Relaxed structures from a DFT study of these cases:
- solid Ti(C18H15As)Cl4 (C18H15As has SMILES c1ccc([As](c2ccccc2)c2ccccc2)cc1); molecular crystal, 4 formula units per primitive cell
- gaseous Ti(C18H15As)Cl4 (C18H15As has SMILES c1ccc([As](c2ccccc2)c2ccccc2)cc1); 4 formula units per primitive cell

They can include metastable forms, forms that only their symmetry keeps from distorting, and reference structures, such as a clean host or a free molecule. Many lattices were held, and may come from another functional.

The crystal (Ti(C18H15As)Cl4), relaxed in rev-vdW-DF2 with the lattice free:
{"group": "P2_1/c", "cell": {"a": 9.431, "b": 11.362, "c": 18.57, "beta": 92.2}, "sites": [["As", "4e", 0.1824, 0.7445, 0.0649], ["C", "4e", 0.0004, 0.6959, 0.439], ["C", "4e", 0.003, 0.731, 0.613], ["C", "4e", 0.0274, 0.7277, 0.8187], ["C", "4e", 0.0444, 0.2009, 0.1335], ["C", "4e", 0.0449, 0.1181, 0.8702], ["C", "4e", 0.0779, 0.1701, 0.3699], ["C", "4e", 0.1176, 0.7377, 0.9635], ["C", "4e", 0.1436, 0.6609, 0.8434], ["C", "4e", 0.1743, 0.104, 0.8369], ["C", "4e", 0.1894, 0.6657, 0.9158], ["C", "4e", 0.2067, 0.1848, 0.3362], ["C", "4e", 0.2553, 0.2024, 0.8199], ["C", "4e", 0.2744, 0.6006, 0.5716], ["C", "4e", 0.28, 0.5269, 0.5114], ["C", "4e", 0.3404, 0.566, 0.6373], ["C", "4e", 0.3496, 0.0815, 0.017], ["C", "4e", 0.4105, 0.0422, 0.1423], ["C", "4e", 0.415, 0.1161, 0.0823], ["Cl", "4e", 0.1873, 0.0501, 0.5592], ["Cl", "4e", 0.2975, 0.6449, 0.2213], ["Cl", "4e", 0.4868, 0.0827, 0.6679], ["Cl", "4e", 0.494, 0.1418, 0.4521], ["H", "4e", 0.0076, 0.2237, 0.7379], ["H", "4e", 0.0183, 0.5407, 0.6171], ["H", "4e", 0.0413, 0.0813, 0.3825], ["H", "4e", 0.0578, 0.1414, 0.0236], ["H", "4e", 0.1371, 0.1502, 0.1525], ["H", "4e", 0.1998, 0.605, 0.8059], ["H", "4e", 0.2113, 0.0156, 0.8238], ["H", "4e", 0.2308, 0.5538, 0.4598], ["H", "4e", 0.2696, 0.1075, 0.3228], ["H", "4e", 0.2808, 0.6133, 0.9344], ["H", "4e", 0.338, 0.6232, 0.6846], ["H", "4e", 0.3535, 0.1383, 0.9696], ["H", "4e", 0.356, 0.191, 0.7934], ["H", "4e", 0.4623, 0.0685, 0.1935], ["H", "4e", 0.4698, 0.2007, 0.0865], ["Ti", "4e", 0.3478, 0.5588, 0.1169]]}

A free molecule (1 As, 18 C, 4 Cl, 15 H and 1 Ti atoms), relaxed in rev-vdW-DF2:
39
pbc="F F F"
H 3.062 3.231 3.265
H 2.905 -4.208 -2.081
H -2.603 2.877 -3.927
H 0.61 3.369 3.69
H 3.951 1.547 1.661
H 2.001 -2.293 -3.392
H 2.291 -4.471 0.319
H -0.704 3.711 -2.548
H -3.65 0.679 -3.399
H -0.945 1.83 2.523
H 2.402 0.007 0.482
H 0.492 -0.644 -2.312
H 0.779 -2.833 1.405
H 0.15 2.357 -0.652
H -2.809 -0.678 -1.502
Cl -4.239 -2.395 3.457
Cl -0.932 -1.749 3.542
Cl -2.815 -2.89 0.442
Cl -3.523 0.531 1.944
C 2.378 2.556 2.747
C 2.243 -3.483 -1.604
C -2.228 2.279 -3.094
C 1.004 2.634 2.985
C 2.877 1.612 1.848
C 1.736 -2.41 -2.339
C 1.9 -3.631 -0.258
C -1.164 2.747 -2.322
C -2.815 1.047 -2.799
C 0.129 1.768 2.327
C 2.006 0.745 1.183
C 0.887 -1.481 -1.732
C 1.049 -2.708 0.353
C -0.682 1.985 -1.254
C -2.341 0.283 -1.732
C 0.63 0.826 1.42
C 0.546 -1.628 -0.383
C -1.268 0.75 -0.961
As -0.647 -0.366 0.528
Ti -2.663 -1.505 2.171
